Relaxed structures from a DFT study of a Si dangling bond (backed by two C and one N) near the interface of nitrided SiO2 on 4H-SiC(11-20)

They can include metastable forms and reference structures, such as a clean host or a free molecule. Learned potentials proposed many of the starting structures, and made any amorphous part.

A reaction's end (C68H5N12O60Si107, charge +1), relaxed in HSE06:
252
Lattice="10.6618 0 0 0 10.0772 0 0.2082 1.0451 27.3764" pbc="T T T"
Si 2.632 0.168 0.613
C 2.723 2.129 0.58
Si 8.012 0.402 0.74
Si 0.95 2.881 0.653
Si 9.952 5.387 0.691
Si 6.198 7.814 0.725
C 6.302 9.688 0.718
Si 6.263 2.851 0.8
Si 4.59 5.282 0.795
Si 0.938 7.842 0.786
N 7.846 2.148 0.932
N 0.874 4.641 0.87
N 6.21 4.601 0.918
N 4.63 7.032 0.928
N 10.015 7.133 0.919
N 1.006 9.603 0.872
C 0.039 2.126 2.147
C 8.934 4.666 2.134
C 3.619 9.656 2.141
Si 0.075 0.237 2.183
Si 5.375 0.262 2.211
Si 3.58 2.742 2.212
Si 8.91 2.776 2.187
C 3.58 4.639 2.234
Si 1.818 5.271 2.213
Si 7.165 5.282 2.209
C 1.878 7.151 2.233
C 7.208 7.169 2.166
Si 3.649 7.75 2.219
Si 8.982 7.797 2.191
C 8.963 9.699 2.168
C 5.344 2.143 2.261
Si 2.719 0.216 3.715
Si 8.069 0.247 3.738
C 2.691 2.115 3.737
Si 0.917 2.75 3.727
Si 9.822 5.282 3.728
Si 6.3 7.796 3.737
C 6.287 9.689 3.739
C 8.062 2.149 3.762
Si 6.271 2.765 3.769
C 0.933 4.643 3.758
C 6.284 4.659 3.77
Si 4.495 5.273 3.767
C 4.52 7.173 3.777
C 9.833 7.182 3.76
Si 0.959 7.792 3.759
C 0.939 9.685 3.752
Si 0.06 0.239 5.285
Si 5.394 0.238 5.273
C 0.048 2.132 5.283
C 5.38 2.133 5.296
Si 3.599 2.749 5.275
Si 8.939 2.761 5.291
C 3.604 4.639 5.297
C 8.939 4.65 5.279
Si 1.828 5.273 5.285
Si 7.166 5.283 5.291
C 1.844 7.169 5.294
C 7.178 7.176 5.283
Si 3.621 7.796 5.292
Si 8.951 7.8 5.287
C 3.615 9.685 5.271
C 8.946 9.688 5.284
C 2.716 2.132 6.825
C 8.046 2.136 6.833
Si 0.941 2.757 6.813
Si 6.27 2.761 6.82
C 0.942 4.645 6.826
C 6.274 4.649 6.83
Si 4.498 5.277 6.821
Si 9.832 5.281 6.811
C 4.507 7.172 6.832
C 9.839 7.174 6.825
Si 0.952 7.797 6.818
Si 6.281 7.799 6.809
C 0.948 9.685 6.831
C 6.278 9.687 6.817
Si 2.723 10.316 6.811
Si 8.054 10.319 6.814
Si 1.833 5.279 8.35
C 7.174 7.175 8.347
Si 8.949 7.797 8.347
Si 5.388 10.32 8.342
C 5.38 2.137 8.356
C 10.714 2.133 8.36
Si 3.605 2.759 8.357
Si 8.94 2.759 8.356
C 3.608 4.648 8.361
C 8.94 4.647 8.357
Si 7.166 5.283 8.351
C 1.843 7.173 8.354
Si 3.617 7.799 8.357
C 3.612 9.689 8.359
C 8.947 9.687 8.359
Si 10.722 10.316 8.364
C 2.714 2.135 9.911
C 8.04 2.132 9.906
Si 0.939 2.755 9.887
Si 6.263 2.766 9.878
C 0.94 4.644 9.892
C 6.275 4.652 9.894
Si 4.501 5.283 9.884
Si 9.829 5.278 9.881
C 4.514 7.179 9.9
C 9.844 7.171 9.885
Si 0.96 7.796 9.879
Si 6.288 7.801 9.872
C 0.951 9.685 9.921
C 6.281 9.689 9.879
Si 2.727 10.316 9.899
Si 8.056 10.314 9.886
C 5.384 2.148 11.415
C 10.708 2.129 11.438
Si 3.596 2.767 11.441
Si 8.934 2.753 11.417
C 8.926 4.642 11.438
C 3.621 4.658 11.425
Si 1.84 5.273 11.409
Si 7.149 5.29 11.422
C 1.854 7.178 11.406
C 7.183 7.184 11.407
Si 3.636 7.8 11.435
Si 8.967 7.798 11.408
C 8.947 9.693 11.435
Si 5.401 10.322 11.402
C 3.615 9.697 11.45
Si 10.725 10.305 11.463
Si 9.859 5.3 12.923
C 9.892 7.175 12.949
C 6.299 9.695 12.948
C 2.676 2.143 13.034
C 8.001 2.115 13.039
Si 0.923 2.732 12.975
Si 6.224 2.781 12.962
C 0.935 4.629 12.963
C 6.265 4.664 13.006
Si 4.476 5.294 12.978
C 4.558 7.174 13.002
Si 1.006 7.79 12.957
Si 6.321 7.796 12.956
Si 2.718 10.335 12.995
Si 8.076 10.274 12.993
C 0.955 9.682 13.073
N 5.224 2.149 14.245
N 2.019 7.109 14.221
N 10.564 2.012 14.322
Si 9.085 2.857 14.289
N 3.492 4.629 14.294
N 7.327 7.134 14.258
N 9.011 9.578 14.342
Si 1.892 5.379 14.392
Si 8.936 7.809 14.423
Si 5.353 10.462 14.366
Si 3.644 2.881 14.465
C 8.995 4.669 14.544
Si 7.219 5.388 14.453
Si 3.596 7.822 14.464
C 3.659 9.689 14.474
Si 10.604 10.307 14.556
H 3.149 10.042 15.379
O 6.367 10.169 15.584
O 0.923 5.157 15.705
O 9.638 7.1 15.731
H 8.143 1.941 15.84
O 6.483 4.927 15.81
Si 10 5.508 15.92
O 4.178 7.309 15.885
O 3.145 2.53 15.987
O 0.437 9.923 16.077
H 8.499 2.522 16.197
O 4.155 4.675 17.106
Si 5.731 5.05 17.225
Si 6.368 10.016 17.17
Si 3.33 3.322 17.411
O 9.545 5.037 17.392
Si 4.613 7.588 17.414
O 5.103 9.119 17.579
O 7.743 9.34 17.6
Si 0.528 9.981 17.724
O 6.395 1.418 17.77
O 5.821 6.566 17.751
O 0.393 1.455 18.116
O 1.896 3.574 18.076
O 6.404 3.992 18.231
O 1.94 9.432 18.275
O 3.397 7.332 18.434
O 4.214 2.509 18.502
O 10.054 9.165 18.546
Si 5.816 2.569 18.722
Si 0.941 2.667 19.021
Si 9.866 5.024 18.987
Si 8.509 9.289 19.02
O 0.425 6.037 19.31
Si 2.735 8.494 19.343
O 10.304 3.534 19.421
O 7.884 8.025 19.796
O 8.602 5.5 19.879
O 8.249 10.598 19.942
O 3.951 9.272 20.056
O 6.3 2.335 20.22
O 1.791 2.171 20.289
O 1.776 7.892 20.493
Si 0.65 6.774 20.744
Si 8.421 6.861 20.767
Si 7.195 1.211 20.972
O 9.89 7.392 21.219
O 6.133 10.153 21.443
Si 4.554 9.767 21.471
O 3.728 1.026 21.799
Si 2.343 1.832 21.759
O 1.018 5.697 21.894
O 7.455 6.615 22.023
O 8.043 1.972 22.119
O 1.175 0.972 22.482
O 4.306 8.589 22.542
O 2.67 3.153 22.636
O 9.674 4.114 22.659
O 6.997 4.223 22.946
Si 8.316 3.279 23.049
Si 0.176 5.149 23.172
Si 6.836 5.8 23.297
O 5.304 6.315 23.558
Si 4.937 7.888 23.851
O 10.186 6.361 23.985
O 6.389 8.534 24.072
Si 1.019 10.847 24.08
Si 2.327 3.389 24.2
O 1.214 4.539 24.235
O 10.132 10.732 24.448
O 1.899 9.591 24.54
O 8.567 2.781 24.572
O 7.697 5.989 24.663
O 1.652 2.062 24.821
O 7.559 10.518 25.03
O 3.601 3.746 25.107
Si 9.101 6.661 25.123
O 3.998 8.232 25.135
O 8.883 8.257 25.058
Si 8.887 1.334 25.204
Si 7.43 8.931 25.211
Si 2.843 9.176 25.78
Si 4.045 3.992 26.636
O 9.54 6.13 26.589
O 6.908 8.402 26.638
O 3.386 10.49 26.629
O 9.16 1.328 26.79
H 0.417 3.617 26.795
O 1.888 8.372 26.809
O 5.593 3.472 26.851
O 4.115 5.617 26.866
H 5.972 11.079 27.204
